Relaxed surfaces of YCaNi4Si4 (Cmmm)

Miller indices refer to the conventional cell with roughly a = 5.6 Å, b = 9.6 Å, c = 5.6 Å. A slab's termination, or an adsorbate's site, needn't be the most stable one. Unless it was free, the lattice is the bulk crystal's, which may come from another functional.

A (010) slab (2 Ca, 8 Ni, 8 Si and 2 Y atoms), relaxed in r2SCAN with the first 10 atoms held:
20
Lattice="5.5913 0 0 0 5.5942 0 0 0 23.6267" pbc="T T F"
Si 0 0 6.532
Si 2.796 2.797 6.558
Ni 1.397 1.393 7.561
Ni 4.194 1.393 7.561
Ni 1.397 4.201 7.561
Ni 4.194 4.201 7.561
Si 2.796 0 8.723
Si 0 2.797 8.706
Y 0 0 9.95
Ca 2.796 2.797 9.95
Si 0 2.797 11.137
Si 2.796 0 11.162
Ni 1.386 1.395 12.326
Ni 4.206 1.395 12.326
Ni 1.386 4.199 12.326
Ni 4.206 4.199 12.326
Si 0 0 13.544
Si 2.796 2.797 13.526
Y 2.796 0 14.448
Ca 0 2.797 14.681

A (010) slab (2 Ca, 8 Ni, 8 Si and 2 Y atoms), relaxed in r2SCAN with the first 10 atoms held:
20
Lattice="5.5913 0 0 0 5.5942 0 0 0 23.6267" pbc="T T F"
Ca 0 2.797 6.437
Y 2.796 0 6.65
Si 0 0 7.571
Si 2.796 2.797 7.582
Ni 1.398 1.387 8.788
Ni 4.193 1.387 8.788
Ni 1.398 4.207 8.788
Ni 4.193 4.207 8.788
Si 2.796 0 9.95
Si 0 2.797 9.933
Y 0 0 11.112
Ca 2.796 2.797 11.127
Si 2.796 0 12.418
Si 0 2.797 12.415
Ni 1.395 1.396 13.554
Ni 4.197 1.396 13.554
Ni 1.395 4.198 13.554
Ni 4.197 4.198 13.554
Si 0 0 14.58
Si 2.796 2.797 14.56

A (010) slab with N added as an adsorbate (4 Ca, 1 N, 16 Ni, 16 Si and 4 Y atoms), relaxed in r2SCAN with the first 20 atoms held:
41
Lattice="5.5913 5.5942 0 -5.5913 5.5942 0 0 0 23.6267" pbc="T T F"
Si 0 0 6.532
Si 0 5.594 6.532
Si -2.796 2.797 6.558
Si 2.796 2.797 6.558
Ni -4.194 4.201 7.561
Ni -1.397 4.201 7.561
Ni 1.397 4.201 7.561
Ni 4.194 4.201 7.561
Ni -4.194 6.987 7.561
Ni -1.397 6.987 7.561
Ni 1.397 6.987 7.561
Ni 4.194 6.987 7.561
Si 0 2.797 8.706
Si -2.796 5.594 8.723
Si 2.796 5.594 8.723
Si 0 8.391 8.706
Y 0 0 9.95
Ca -2.796 2.797 9.95
Ca 2.796 2.797 9.95
Y 0 5.594 9.95
Si 0.015 2.803 11.149
Si -0.015 8.397 11.149
Si -2.796 5.603 11.171
Si 2.796 5.581 11.177
Ni -1.329 1.339 12.277
Ni -1.357 4.226 12.311
Ni 1.329 6.933 12.277
Ni 1.357 9.82 12.31
Ni 1.396 1.402 12.377
Ni 1.412 4.187 12.376
Ni 4.179 4.187 12.376
Ni -1.396 6.996 12.377
Si 2.796 8.385 13.334
Si 2.796 2.808 13.639
Si -0.001 5.571 13.603
Si 0.001 11.166 13.603
Y -2.796 5.531 14.475
Y 2.796 5.825 14.587
Ca -0.192 2.774 14.747
Ca 0.192 8.368 14.747
N 2.796 8.091 15.045
